Relaxed point defects in Y3BiS6 (P21/m)

Each is one defect in a periodic cell, named by the atoms that it adds and removes. Nearby atoms may have rearranged, and its site needn't be the most stable one. Unless it was free, the lattice is the bulk crystal's, which may come from another functional.

Y in place of one S atom (Bi6S35Y19, charge -1), relaxed in r2SCAN:
60
Lattice="-11.1569 0 0.0016 3.6921 0 -10.7334 0 -12.0394 0" pbc="T T T"
Y -0.659 -8.529 -10.055
S 2.18 -5.029 -10.081
S 2.271 -9.056 -10.008
S -3.285 -8.775 -9.983
Y -0.532 -1.478 -9.995
S -3.237 -5.02 -9.856
Y -0.546 -5.006 -9.859
S 2.297 -0.918 -9.903
S -3.152 -1.143 -9.793
Y -7.436 -6.985 -8.938
Y -7.437 -3.107 -8.912
Y -6.671 -11.062 -8.838
Y 1.097 -10.927 -8.648
S -0.704 -6.899 -8.008
S -0.651 -3.066 -7.963
S -5.954 -5.061 -7.873
Bi -1.84 -10.646 -7.815
S -5.853 -8.839 -7.76
S -5.865 -1.235 -7.738
Bi -3.585 -6.912 -7.283
Bi -3.467 -2.722 -7.203
S -8.52 -11.085 -6.617
S -8.764 -7.115 -6.601
S -8.761 -2.997 -6.577
S -2.169 -9.057 -5.723
S -2.378 -5.038 -5.695
Y -7.434 -5.048 -5.482
S -2.248 -1.128 -5.536
S -5.249 -11.097 -5.351
Y -7.29 -8.982 -5.37
Y -0.15 -7.102 -5.316
Y -0.17 -3.05 -5.254
Y -7.309 -1.132 -5.315
S -5.283 -6.905 -5.089
S -5.296 -3.119 -5.11
Y -0.231 -11.111 -5.042
S 1.263 -9.108 -4.111
S 1.169 -5.083 -4.145
S 1.245 -1.055 -4.075
Bi -4.171 -4.985 -3.524
Bi -4.243 -9.553 -3.433
Bi -4.233 -0.568 -3.356
S -1.553 -7.108 -2.924
S -6.933 -4.914 -2.844
S -1.553 -3.042 -2.84
S -1.515 -11.08 -2.707
S -6.806 -9.144 -2.716
S -6.852 -0.881 -2.653
Y -0.08 -9.013 -1.777
Y -0.201 -5.075 -1.809
Y -0.107 -1.09 -1.724
S -4.424 -6.789 -1.168
Y -7.178 -6.901 -1.068
S -4.431 -3.153 -1.118
Y -7.18 -3.036 -0.938
S -9.678 -11.073 -0.654
Y -6.977 -11.014 -0.739
S -9.829 -7.027 -0.625
S -9.836 -3.068 -0.591
S -4.251 -11.052 -0.153

Y in place of one S atom (Bi6S35Y19, charge +2, atomic moments summing to 0.5 μB), relaxed in r2SCAN:
60
Lattice="-11.1569 0 0.0016 3.6921 0 -10.7334 0 -12.0394 0" pbc="T T T"
S 2.139 -8.928 -10.203
S 2.139 -1.106 -10.2
S 2.205 -5.016 -10.071
S -3.214 -9.113 -9.811
Y -0.496 -9.022 -9.835
S -3.192 -5.013 -9.753
Y -0.466 -5.016 -9.808
Y -0.497 -1.008 -9.835
S -3.215 -0.919 -9.806
Y -7.473 -6.988 -8.959
Y -7.471 -3.044 -8.956
Y -4.925 -11.033 -8.933
Y 2.725 -11.037 -8.661
S 0.078 -11.032 -7.977
S -0.72 -7.029 -8
S -0.707 -2.999 -8
S -6.447 -9.243 -7.786
S -6.015 -5.016 -7.786
S -6.444 -0.787 -7.786
Bi -3.376 -6.889 -7.277
Bi -3.36 -3.124 -7.279
Bi -2.908 -11.027 -6.572
S -8.768 -7.029 -6.578
S -8.763 -2.996 -6.574
S -2.416 -5.014 -5.678
S -2.35 -8.602 -5.572
S -2.324 -1.429 -5.564
Y -7.449 -5.014 -5.411
Y -7.416 -8.932 -5.304
Y -0.082 -7.022 -5.299
Y -0.074 -3.027 -5.294
Y -7.404 -1.095 -5.301
Y -0.199 -11.055 -5.208
S -5.25 -7.011 -5.006
S -5.242 -3.017 -5.009
S -4.967 -11.042 -4.874
S 1.242 -9.114 -4.178
S 1.252 -0.936 -4.165
S 1.205 -5.025 -4.08
Bi -4.019 -8.92 -3.284
Bi -4.013 -1.165 -3.292
Bi -4.326 -5.042 -3.224
S -1.626 -11.039 -2.931
S -1.561 -7.03 -2.898
S -1.559 -3.009 -2.893
S -6.792 -8.935 -2.727
S -6.935 -5.017 -2.698
S -6.788 -1.097 -2.722
Y -0.12 -9.028 -1.783
Y -0.169 -5.021 -1.756
Y -0.118 -1.011 -1.778
Y -6.995 -11.034 -1.172
S -4.425 -6.988 -0.963
S -4.421 -3.038 -0.958
S -4.348 -11.031 -0.95
Y -7.162 -7.005 -0.832
Y -7.16 -3.023 -0.835
S -9.747 -11.036 -0.624
S -9.823 -7.045 -0.611
S -9.822 -2.996 -0.609

Y in place of one S atom (Bi6S35Y19, charge +4, atomic moments summing to 0.7 μB), relaxed in r2SCAN:
60
Lattice="-11.1569 0 0.0016 3.6921 0 -10.7334 0 -12.0394 0" pbc="T T T"
S 2.244 -8.715 -10.335
S 2.281 -1.173 -10.195
Y -0.47 -0.917 -10.052
S 2.394 -4.972 -10.033
Y -0.372 -8.975 -9.812
Y -0.271 -4.888 -9.806
S -3.117 -8.915 -9.612
S -2.995 -4.945 -9.641
S -3.152 -0.937 -9.625
Y -7.765 -10.875 -9.343
Y -7.126 -3.072 -9.052
Y -7.287 -6.978 -8.986
S 0.362 -10.926 -8.069
S -0.475 -2.795 -8.066
S -0.56 -6.968 -7.985
S -6.223 -9.219 -7.745
S -5.76 -5.024 -7.745
S -6.662 -0.663 -7.612
Bi -3.17 -7.063 -7.496
Y 1.654 -1.111 -7.522
Bi -3.472 -3.283 -7.259
Bi -4.26 -10.967 -7.129
S -8.619 -7.039 -6.614
S -8.526 -3.283 -6.559
S -2.605 -9.165 -5.864
S -2.391 -0.987 -5.844
S -2.273 -4.999 -5.684
Y -0.612 -10.951 -5.438
Y -0.125 -3.171 -5.4
Y 0.056 -7.007 -5.34
Y -7.24 -5.16 -5.323
Y -7.343 -8.915 -5.246
Y -7.148 -1.327 -5.016
S -5.173 -7.064 -4.941
S -5.079 -3.068 -4.92
S -5.459 -11.066 -4.789
S 1.221 -0.808 -4.849
S 1.198 -9.251 -4.385
S 1.283 -5.018 -4.087
Bi -3.256 -1.093 -3.36
Bi -4.255 -5.061 -3.185
Bi -4.309 -8.935 -3.126
S -1.54 -7.042 -3.089
S -1.417 -11.214 -2.855
S -1.296 -2.804 -2.948
S -6.926 -8.943 -2.572
S -6.841 -4.937 -2.632
S -7.623 -0.911 -2.444
Y 0.679 -0.966 -2.109
Y -0.059 -8.944 -1.94
Y -0.156 -5.073 -1.796
S -4.413 -10.894 -0.99
S -4.341 -6.958 -0.962
S -4.305 -3.006 -1.046
Y -7.088 -6.919 -0.772
Y -7.033 -2.911 -0.769
Y -7.121 -10.979 -0.698
S -9.75 -7.008 -0.707
S -9.689 -3.154 -0.697
S -9.798 -10.86 -0.614

Y in place of one S atom (Bi6S35Y19, charge -2, atomic moments summing to 0.7 μB), loosely relaxed in r2SCAN:
60
Lattice="-11.1569 0 0.0016 3.6921 0 -10.7334 0 -12.0394 0" pbc="T T T"
S 2.162 -5.035 -10.096
S 2.262 -9.03 -10.026
Y -0.657 -8.569 -10.024
Y -0.585 -1.373 -10.011
S -3.285 -8.779 -9.942
S -3.251 -4.984 -9.874
Y -0.571 -4.974 -9.851
S 2.291 -0.937 -9.946
S -3.197 -1.118 -9.82
Y -7.443 -6.975 -8.936
Y -7.466 -3.116 -8.922
Y -6.676 -11.072 -8.795
Y 1.1 -10.955 -8.687
S -0.688 -6.881 -8.001
S -0.667 -3.02 -7.983
S -5.991 -5.047 -7.878
Bi -1.725 -10.77 -7.754
S -5.865 -8.831 -7.765
S -5.874 -1.271 -7.764
Bi -3.513 -7.056 -7.188
Bi -3.473 -2.786 -7.201
S -8.552 -11.084 -6.605
S -8.763 -7.126 -6.594
S -8.775 -2.994 -6.579
S -2.247 -8.936 -5.687
S -2.373 -5.031 -5.674
Y -7.436 -5.051 -5.497
S -2.264 -1.176 -5.531
S -5.313 -11.098 -5.394
Y -7.273 -8.992 -5.352
Y -0.155 -7.09 -5.304
Y -0.181 -3.057 -5.263
Y -7.306 -1.116 -5.327
Y -0.156 -11.111 -5.064
S -5.287 -6.926 -5.064
S -5.309 -3.145 -5.115
S 1.274 -9.081 -4.093
S 1.171 -5.074 -4.146
S 1.255 -1.075 -4.066
Bi -4.184 -5.007 -3.486
Bi -4.17 -9.645 -3.364
Bi -4.212 -0.622 -3.437
S -1.544 -7.08 -2.893
S -6.942 -4.932 -2.846
S -1.546 -3.032 -2.83
S -1.502 -11.062 -2.75
S -6.774 -9.147 -2.696
S -6.844 -0.858 -2.663
Y -0.089 -9.006 -1.764
Y -0.188 -5.057 -1.802
Y -0.106 -1.074 -1.726
S -4.432 -6.784 -1.122
S -4.428 -3.122 -1.111
Y -7.168 -6.904 -1.037
Y -7.175 -3.019 -0.962
Y -6.982 -10.994 -0.725
S -9.693 -11.059 -0.628
S -9.828 -7.02 -0.623
S -9.835 -3.051 -0.595
S -4.191 -10.978 -0.4

Bi in place of one S atom (Bi7S35Y18, charge -1), loosely relaxed in r2SCAN:
60
Lattice="-11.1569 0 0.0016 3.6921 0 -10.7334 0 -12.0394 0" pbc="T T T"
S 2.333 -9.031 -10.052
S 2.254 -5.022 -10.082
S 2.334 -1.007 -10.054
Y -0.385 -8.942 -10.019
Y -0.385 -1.108 -10.028
S -3.119 -9.037 -9.815
S -3.182 -5.021 -9.791
Y -0.448 -5.019 -9.825
S -3.119 -1.007 -9.819
Y -7.254 -11.036 -8.891
Y -7.368 -7.006 -8.932
Y -7.373 -3.035 -8.933
S -0.702 -7.027 -8.059
S -0.707 -3.014 -8.057
Bi -0.127 -11.051 -7.926
S -5.915 -8.953 -7.769
S -5.914 -1.09 -7.768
S -5.93 -5.017 -7.738
Bi -3.019 -11.033 -7.583
Bi -3.42 -7.034 -7.321
Bi -3.433 -2.987 -7.324
S -8.735 -7.039 -6.598
S -8.735 -2.995 -6.596
S -8.515 -11.039 -6.458
S -2.345 -8.983 -5.718
S -2.377 -5.017 -5.734
S -2.343 -1.045 -5.72
Y -7.326 -8.973 -5.374
Y -0.132 -7.062 -5.376
Y -7.466 -5.019 -5.416
Y -0.13 -2.984 -5.379
Y -7.324 -1.062 -5.369
S -5.106 -11.044 -4.999
Y 0.075 -11.049 -5.027
S -5.164 -7.028 -5.008
S -5.159 -3.023 -5.006
S 1.144 -5.023 -4.179
S 1.272 -8.935 -4.046
S 1.277 -1.116 -4.042
Bi -4.092 -9.094 -3.461
Bi -4.078 -0.977 -3.466
Bi -4.146 -5.039 -3.32
S -1.591 -7.032 -2.968
S -1.59 -3.004 -2.973
S -1.57 -11.043 -2.892
S -6.882 -5.025 -2.753
S -6.813 -9.011 -2.708
S -6.809 -1.032 -2.706
Y -0.182 -5.018 -1.812
Y -0.139 -9.002 -1.735
Y -0.135 -1.044 -1.735
S -4.361 -11.04 -1.035
S -4.381 -6.927 -1.037
S -4.38 -3.121 -1.048
Y -7.086 -11.04 -0.939
Y -7.119 -7.011 -0.897
Y -7.12 -3.032 -0.903
S -9.777 -11.043 -0.652
S -9.804 -6.991 -0.655
S -9.8 -3.053 -0.651

Bi in place of one Y atom (Bi7S36Y17, charge +2), relaxed in r2SCAN:
60
Lattice="-11.1569 0 0.0016 3.6921 0 -10.7334 0 -12.0394 0" pbc="T T T"
S 2.353 -9.065 -10.1
S 2.297 -5.016 -10.05
S 2.342 -0.958 -10.09
S -3.093 -9.15 -9.858
Y -0.337 -9.02 -9.847
Y -0.408 -5.031 -9.784
Y -0.348 -1.045 -9.837
S -3.11 -0.908 -9.843
S -3.162 -5.027 -9.724
Y -7.338 -7.021 -8.973
Y -7.344 -3.002 -8.97
Y -7.276 -11.035 -8.949
S -0.643 -11.045 -8.039
S -0.755 -7.086 -8.023
S -0.72 -2.981 -8.015
S -5.853 -8.999 -7.771
S -5.859 -1.025 -7.768
S -5.88 -5.012 -7.699
Bi -3.365 -11.031 -7.406
Bi -3.555 -6.942 -7.212
Bi -3.544 -3.078 -7.227
S -8.651 -11.029 -6.634
S -8.699 -7.022 -6.628
S -8.693 -2.995 -6.62
S -2.337 -9.027 -5.752
S -2.327 -0.997 -5.76
S -2.422 -5.014 -5.679
Y -0.058 -11.04 -5.373
Y -7.382 -9.023 -5.42
Y -0.101 -7.045 -5.371
Y -7.458 -5.011 -5.383
Y -0.086 -2.994 -5.365
Y -7.379 -0.993 -5.411
S -5.095 -11.038 -5.006
S -5.194 -7.047 -4.919
S -5.184 -2.973 -4.922
S 1.224 -9.04 -4.17
S 1.162 -5.022 -4.157
S 1.231 -0.989 -4.156
Bi -3.907 -9.058 -3.47
Bi -3.898 -0.974 -3.478
Bi -4.2 -5.003 -3.166
S -1.592 -11.034 -2.975
S -1.596 -7.054 -2.993
S -1.599 -2.973 -2.998
S -6.76 -9.017 -2.724
S -6.881 -5.021 -2.699
S -6.761 -1.041 -2.714
Y -0.085 -9.002 -1.814
Y -0.18 -5.012 -1.796
Y -0.095 -1.023 -1.807
Bi -6.975 -11.048 -1.002
S -4.329 -11.05 -1.033
S -4.346 -6.987 -0.954
S -4.359 -3.067 -0.953
Y -7.089 -7.013 -0.837
Y -7.095 -3.045 -0.831
S -9.685 -11.035 -0.716
S -9.78 -7.001 -0.691
S -9.786 -3.026 -0.686

Bi in place of one Y atom (Bi7S36Y17, charge +1, atomic moments summing to 0.7 μB), relaxed in r2SCAN:
60
Lattice="-11.1569 0 0.0016 3.6921 0 -10.7334 0 -12.0394 0" pbc="T T T"
S 2.327 -9.043 -10.078
S 2.308 -5.017 -10.056
S 2.324 -0.982 -10.075
S -3.107 -9.077 -9.792
Y -0.366 -9.01 -9.847
Y -0.397 -5.026 -9.797
S -3.111 -0.965 -9.786
Y -0.367 -1.043 -9.839
S -3.144 -5.028 -9.738
Y -7.333 -7.023 -8.959
Y -7.339 -3.003 -8.959
Y -7.301 -11.034 -8.948
S -0.642 -11.041 -8.036
S -0.688 -7.054 -8.011
S -0.685 -2.999 -8.009
S -5.871 -9.014 -7.764
S -5.875 -1.015 -7.763
S -5.875 -5.011 -7.726
Bi -3.349 -11.036 -7.428
Bi -3.475 -6.972 -7.276
Bi -3.483 -3.065 -7.269
S -8.669 -11.031 -6.615
S -8.687 -7.015 -6.609
S -8.685 -3.003 -6.604
S -2.334 -9.027 -5.755
S -2.33 -1.001 -5.758
S -2.388 -5.018 -5.7
Y -0.068 -11.043 -5.364
Y -7.386 -9.022 -5.415
Y -0.091 -7.036 -5.355
Y -7.423 -5.011 -5.388
Y -0.087 -3.005 -5.355
Y -7.383 -0.996 -5.407
S -5.105 -11.039 -5.012
S -5.16 -7.031 -4.97
S -5.156 -2.992 -4.964
S 1.215 -9.041 -4.156
S 1.218 -0.997 -4.15
S 1.186 -5.02 -4.148
Bi -3.968 -9.045 -3.468
Bi -3.961 -0.982 -3.469
Bi -4.181 -5.009 -3.218
S -1.6 -11.035 -2.986
S -1.595 -7.041 -2.991
S -1.597 -2.991 -2.994
S -6.77 -8.984 -2.741
S -6.86 -5.017 -2.704
S -6.771 -1.065 -2.732
Y -0.119 -9.014 -1.801
Y -0.17 -5.015 -1.798
Y -0.122 -1.018 -1.799
Bi -7.003 -11.043 -0.987
S -4.322 -11.046 -1.008
S -4.348 -6.987 -0.96
S -4.353 -3.06 -0.958
Y -7.089 -7.023 -0.85
Y -7.089 -3.025 -0.838
S -9.77 -11.038 -0.698
S -9.786 -7.01 -0.685
S -9.787 -3.022 -0.682

Cl in place of one S atom (Bi6ClS35Y18, charge -1), loosely relaxed in r2SCAN:
60
Lattice="-11.1569 0 0.0016 3.6921 0 -10.7334 0 -12.0394 0" pbc="T T T"
S 2.268 -9.065 -10.116
S 2.32 -5.029 -10.087
S 2.33 -1.072 -10.077
Y -0.437 -8.901 -9.898
Y -0.364 -0.93 -9.869
S -3.129 -8.926 -9.769
S -3.08 -4.966 -9.773
Y -0.367 -5.024 -9.809
S -3.071 -0.963 -9.752
Y -7.43 -11.059 -8.985
Y -7.387 -7.081 -9.005
Y -7.279 -3.08 -8.943
Cl -0.551 -10.962 -8.006
S -0.669 -6.996 -7.976
S -0.584 -2.939 -8.011
S -5.901 -5.194 -7.931
S -5.904 -9.119 -7.849
S -5.894 -0.929 -7.806
Bi -3.237 -2.954 -7.474
Bi -3.437 -7.042 -7.382
Bi -3.928 -11.043 -7.101
S -8.721 -7.101 -6.654
S -8.718 -3.021 -6.651
S -8.704 -11.092 -6.594
S -2.359 -9.043 -5.753
S -2.346 -4.924 -5.777
S -2.373 -1.037 -5.711
Y -7.404 -5.068 -5.482
S -5.477 -3.153 -5.501
Y -7.363 -9.068 -5.413
Y -7.344 -1.049 -5.357
Y -0.094 -11.063 -5.262
Y -0.107 -7.06 -5.325
Y -0.062 -3.019 -5.345
S -5.238 -7.149 -5.136
S -5.263 -10.986 -4.917
S 1.245 -9.055 -4.167
S 1.204 -5.05 -4.177
S 1.267 -1.026 -4.14
Bi -4.219 -4.475 -3.606
Bi -4.094 -8.811 -3.424
Bi -3.81 -1.526 -3.104
S -1.536 -7.066 -2.97
S -1.459 -11.038 -2.939
S -1.405 -2.985 -2.898
S -6.859 -4.894 -2.752
S -6.813 -8.985 -2.713
S -6.693 -1.005 -2.698
Y -0.082 -9.049 -1.804
Y -0.092 -5.075 -1.786
Y -0.019 -0.969 -1.752
S -4.309 -6.97 -0.969
Y -6.982 -10.995 -0.865
Y -7.025 -6.948 -0.923
Y -7.048 -2.944 -0.886
S -4.299 -10.93 -0.845
S -4.276 -2.968 -0.785
S -9.73 -7.045 -0.688
S -9.697 -11.025 -0.621
S -9.724 -3.042 -0.643

Cl in place of one S atom (Bi6ClS35Y18, atomic moments summing to 0.7 μB), loosely relaxed in r2SCAN:
60
Lattice="-11.1569 0 0.0016 3.6921 0 -10.7334 0 -12.0394 0" pbc="T T T"
S 2.293 -9.006 -10.083
S 2.331 -5.011 -10.068
S 2.314 -1.039 -10.07
Y -0.409 -8.964 -9.925
Y -0.379 -0.99 -9.905
S -3.107 -8.972 -9.766
S -3.082 -5.011 -9.766
Y -0.362 -5.027 -9.836
S -3.088 -1.006 -9.763
Y -7.436 -11.031 -8.978
Y -7.335 -7.017 -8.971
Y -7.299 -3.034 -8.952
Cl -0.546 -11.008 -8.043
S -0.625 -7.03 -8
S -0.572 -2.973 -8.019
S -5.895 -9.089 -7.797
S -5.9 -5.065 -7.826
S -5.905 -0.915 -7.777
Bi -3.226 -2.958 -7.494
Bi -3.324 -7.028 -7.393
Bi -3.937 -11.009 -7.15
S -8.715 -11.031 -6.585
S -8.682 -7.048 -6.621
S -8.685 -2.993 -6.62
S -2.346 -9.053 -5.765
S -2.321 -4.966 -5.769
S -2.351 -1.021 -5.758
Y -7.374 -9.031 -5.378
Y -7.393 -5.023 -5.443
Y -7.396 -0.993 -5.366
Y -0.123 -11.041 -5.281
Y -0.077 -7.033 -5.324
S -5.294 -3.046 -5.302
Y -0.063 -3.008 -5.333
S -5.139 -7.057 -5.065
S -5.252 -10.983 -4.937
S 1.223 -5.026 -4.15
S 1.226 -9.042 -4.147
S 1.228 -0.995 -4.138
Bi -4.138 -4.79 -3.513
Bi -4.051 -8.905 -3.406
Bi -3.993 -1.507 -3.368
S -1.534 -11.029 -2.951
S -1.558 -7.045 -2.98
S -1.474 -2.99 -2.936
S -6.804 -4.965 -2.756
S -6.798 -9.012 -2.711
S -6.762 -1.034 -2.709
Y -0.107 -9.044 -1.793
Y -0.112 -5.04 -1.788
Y -0.082 -0.967 -1.771
S -4.319 -6.997 -0.984
Y -7.02 -11.021 -0.878
S -4.317 -11 -0.904
Y -7.053 -7 -0.914
Y -7.068 -2.992 -0.89
S -4.309 -3.006 -0.863
S -9.752 -7.024 -0.678
S -9.754 -3.019 -0.663
S -9.737 -11.025 -0.626

Cl in place of one S atom (Bi16ClS95Y48, charge +1), relaxed in r2SCAN:
160
Lattice="-7.4648 8.0263 -10.7318 -7.4648 -8.0263 -10.7318 -14.849 8.0263 10.735" pbc="T T T"
Y -14.911 1.004 -19.696
S -13.378 -0.941 -18.466
S -16.178 1.003 -17.301
Y -14.893 -1.002 -16.081
Y -14.892 3.008 -16.081
S -12.586 -3.01 -15.736
S -12.694 1.004 -15.635
S -17.429 3.01 -14.855
Bi -11.526 -1.138 -14.039
Bi -11.525 3.143 -14.038
S -20.215 5.013 -13.719
S -14.274 -1.006 -13.431
S -14.273 3.012 -13.431
Y -18.788 3.005 -12.506
S -11.827 -2.988 -11.716
S -11.814 1.003 -11.683
S -22.967 4.992 -11.715
S -11.827 4.995 -11.716
Y -14.546 1.003 -11.597
Y -14.572 5.016 -11.608
S -17.254 1.004 -11.403
S -17.267 5.017 -11.407
S -8.878 -4.982 -10.051
S -8.878 6.988 -10.05
S -8.851 -1.007 -10.046
S -20.013 3.009 -10.036
S -8.85 3.013 -10.045
S -20.022 7.023 -10.046
Y -11.585 -5.015 -9.851
Y -22.71 2.994 -9.855
Y -22.718 6.969 -9.937
Y -11.585 7.023 -9.852
Y -11.562 -0.988 -9.835
Y -11.561 2.996 -9.835
S -25.425 6.999 -9.752
S -14.306 7.018 -9.765
S -14.296 -1.009 -9.749
S -14.295 3.015 -9.749
Y -7.328 -2.982 -8.948
Y -18.486 1.003 -8.933
Y -7.328 1.003 -8.926
Y -18.491 5.016 -8.934
Y -7.327 4.988 -8.948
Y -18.493 9.029 -8.937
Cl -22.85 9.028 -8.085
S -11.821 -3.012 -8.014
S -11.819 1.003 -7.994
S -22.933 5.037 -8.015
S -11.82 5.02 -8.014
S -11.817 9.03 -8.021
S -5.913 -5.077 -7.734
S -17.057 -1.007 -7.735
S -5.904 -1.006 -7.741
S -17.057 3.012 -7.735
S -5.903 3.012 -7.741
S -17.062 7.027 -7.74
Bi -14.546 -3.006 -7.366
Bi -14.545 1.003 -7.367
Bi -25.592 5.035 -7.39
Bi -14.546 5.013 -7.367
Bi -14.551 9.03 -7.357
Bi -26.22 9.027 -7.164
S -8.679 -3.025 -6.599
S -19.849 1.003 -6.579
S -8.694 1.004 -6.584
S -19.851 5.012 -6.58
S -8.679 5.03 -6.599
S -19.872 9.029 -6.588
S -24.669 7.055 -5.753
S -24.668 11.003 -5.752
S -13.512 -1.008 -5.737
S -13.512 3.014 -5.737
S -13.512 7.027 -5.736
S -13.512 11.032 -5.736
Y -18.563 -1.003 -5.377
Y -7.408 -1.008 -5.392
Y -18.562 3.008 -5.377
Y -7.408 3.014 -5.391
Y -18.569 7.026 -5.388
Y -18.568 11.031 -5.388
Y -11.249 -3.013 -5.34
Y -11.245 1.004 -5.329
Y -22.409 5.018 -5.321
Y -11.25 5.021 -5.34
Y -22.456 9.03 -5.303
Y -11.26 9.03 -5.334
S -16.291 -3.01 -5.006
S -5.12 -3.01 -5.004
S -16.287 1.003 -5.01
S -5.131 1.003 -5.018
S -16.291 5.016 -5.006
S -16.293 9.029 -5.012
S -9.96 -1.011 -4.137
S -21.122 3.015 -4.12
S -9.96 3.019 -4.136
S -21.129 7.036 -4.136
S -9.965 7.024 -4.124
S -21.129 11.023 -4.135
Bi -15.248 -1.006 -3.414
Bi -4.13 -0.975 -3.39
Bi -15.248 3.011 -3.413
Bi -4.133 2.98 -3.388
Bi -15.252 7.029 -3.394
Bi -15.252 11.028 -3.393
S -12.753 1.003 -2.983
S -23.923 5.037 -2.969
S -12.751 5.02 -2.987
S -23.906 9.03 -2.959
S -12.757 9.03 -2.98
S -23.923 13.022 -2.969
S -17.978 -0.992 -2.711
S -6.832 -1.003 -2.721
S -17.979 2.997 -2.711
S -6.833 3.008 -2.72
S -17.982 7.025 -2.721
S -17.982 11.033 -2.721
Y -11.32 -1.003 -1.786
Y -22.481 3.013 -1.78
Y -11.32 3.01 -1.786
Y -22.46 7.039 -1.775
Y -11.324 7.028 -1.774
Y -22.459 11.021 -1.775
S -15.509 1.003 -0.95
S -4.358 1.004 -0.974
S -15.503 5.04 -0.982
S -15.501 9.029 -0.967
Y -7.096 1.002 -0.88
Y -18.246 5.014 -0.887
Y -7.108 5.016 -0.876
Y -18.231 9.029 -0.883
Y -18.245 13.044 -0.887
Y -18.245 1.002 -0.847
S -9.797 1.004 -0.676
S -20.95 5.015 -0.671
S -9.802 5.016 -0.675
S -20.933 9.03 -0.654
S -20.949 13.044 -0.671
S -20.97 1.004 -0.649
S -12.558 3.009 0.686
S -12.549 7.023 0.696
Y -15.253 3.064 0.795
Y -15.245 7.039 0.877
S -17.961 3.032 0.98
S -6.841 3.014 0.967
S -17.974 7.024 0.981
S -17.973 11.034 0.982
Y -11.027 5.016 1.798
S -15.468 4.995 2.717
S -15.496 9.03 2.722
S -9.597 3.006 2.992
Bi -18.127 4.992 3.342
Bi -18.203 9.026 3.352
S -12.387 5.018 4.152
S -17.183 7.019 4.998
S -17.184 11.039 4.998
Y -14.944 5.015 5.411
Y -14.937 9.03 5.4
S -13.658 7.019 6.612
S -16.442 9.03 7.755
Y -15.016 7.021 8.952

Cl in place of one S atom (Bi6ClS35Y18, charge +1), loosely relaxed in HSE06:
60
Lattice="-11.1569 0 0.0016 3.6921 0 -10.7334 0 -12.0394 0" pbc="T T T"
S 2.308 -8.999 -10.048
S 2.331 -5.021 -10.042
S 2.306 -1.038 -10.047
Y -0.396 -8.999 -9.939
Y -0.375 -5.023 -9.88
Y -0.398 -1.048 -9.937
S -3.096 -9.005 -9.76
S -3.088 -5.022 -9.776
S -3.098 -1.033 -9.76
Y -7.42 -11.039 -8.952
Y -7.298 -7.005 -8.94
Y -7.3 -3.034 -8.943
Cl -0.54 -11.043 -8.078
S -0.602 -7.046 -8.028
S -0.603 -3.001 -8.029
S -5.898 -9.101 -7.713
S -5.892 -5.018 -7.741
S -5.9 -0.938 -7.712
Bi -3.234 -7.054 -7.426
Bi -3.233 -3.001 -7.419
Bi -3.889 -11.046 -7.169
S -8.718 -11.033 -6.559
S -8.66 -7.036 -6.584
S -8.661 -2.993 -6.584
S -2.353 -9.068 -5.784
S -2.305 -5.021 -5.771
S -2.352 -0.975 -5.784
Y -7.421 -9.037 -5.352
Y -7.393 -5.012 -5.407
Y -7.425 -0.988 -5.353
Y -0.126 -11.048 -5.297
Y -0.068 -7.034 -5.327
Y -0.07 -3.025 -5.33
S -5.079 -7.03 -5.03
S -5.08 -3.018 -5.031
S -5.18 -11.045 -4.923
S 1.196 -9.05 -4.132
S 1.206 -5.027 -4.135
S 1.194 -1.004 -4.132
Bi -4.104 -5.023 -3.469
Bi -4.035 -8.915 -3.389
Bi -4.043 -1.129 -3.389
S -1.57 -11.042 -2.968
S -1.583 -7.048 -3.001
S -1.586 -2.999 -3
S -6.76 -9.039 -2.716
S -6.779 -5.019 -2.745
S -6.762 -1.002 -2.716
Y -0.131 -9.041 -1.772
Y -0.158 -5.022 -1.787
Y -0.135 -1.006 -1.772
S -4.334 -7.027 -0.999
S -4.336 -3.016 -0.998
Y -7.059 -11.039 -0.86
S -4.335 -11.043 -0.939
Y -7.08 -7.029 -0.906
Y -7.08 -3.01 -0.903
S -9.783 -7.018 -0.678
S -9.783 -3.026 -0.679
S -9.783 -11.044 -0.637

Cl in place of one S atom (Bi6ClS35Y18, atomic moments summing to 0.7 μB), relaxed in HSE06:
60
Lattice="-11.1569 0 0.0016 3.6921 0 -10.7334 0 -12.0394 0" pbc="T T T"
S 2.298 -8.998 -10.084
S 2.334 -5.01 -10.071
S 2.326 -1.047 -10.068
Y -0.414 -8.965 -9.932
Y -0.377 -0.991 -9.905
S -3.105 -8.966 -9.782
S -3.079 -5.012 -9.769
Y -0.366 -5.033 -9.844
S -3.082 -1.016 -9.763
Y -7.433 -11.032 -8.974
Y -7.326 -7.009 -8.97
Y -7.29 -3.04 -8.947
Cl -0.552 -11.008 -8.044
S -0.634 -7.031 -7.995
S -0.566 -2.98 -8.014
S -5.9 -9.092 -7.792
S -5.906 -5.062 -7.805
S -5.909 -0.911 -7.749
Bi -3.181 -2.951 -7.494
Bi -3.298 -7.028 -7.393
Bi -3.969 -10.998 -7.133
S -8.709 -11.037 -6.575
S -8.679 -7.04 -6.618
S -8.684 -2.986 -6.614
S -2.368 -9.044 -5.768
S -2.332 -4.971 -5.786
S -2.369 -1.028 -5.765
Y -7.382 -9.029 -5.391
Y -7.394 -5.014 -5.446
Y -7.399 -0.997 -5.362
Y -0.122 -11.041 -5.278
Y -0.075 -7.031 -5.316
S -5.274 -3.05 -5.289
Y -0.06 -3.01 -5.325
S -5.144 -7.071 -5.072
S -5.265 -10.959 -4.918
S 1.223 -9.042 -4.156
S 1.227 -5.024 -4.157
S 1.228 -0.996 -4.145
Bi -4.169 -4.794 -3.528
Bi -4.088 -8.886 -3.424
Bi -4.016 -1.524 -3.358
S -1.519 -11.034 -2.963
S -1.543 -7.037 -2.989
S -1.477 -2.991 -2.954
S -6.791 -4.96 -2.758
S -6.784 -9.017 -2.717
S -6.738 -1.043 -2.711
Y -0.114 -9.041 -1.801
Y -0.115 -5.039 -1.793
Y -0.081 -0.969 -1.775
S -4.324 -6.997 -0.982
Y -7.012 -11.026 -0.868
S -4.318 -11.004 -0.899
Y -7.048 -7 -0.91
Y -7.059 -2.994 -0.882
S -4.31 -3.007 -0.863
S -9.755 -7.023 -0.68
S -9.753 -3.02 -0.659
S -9.74 -11.024 -0.63
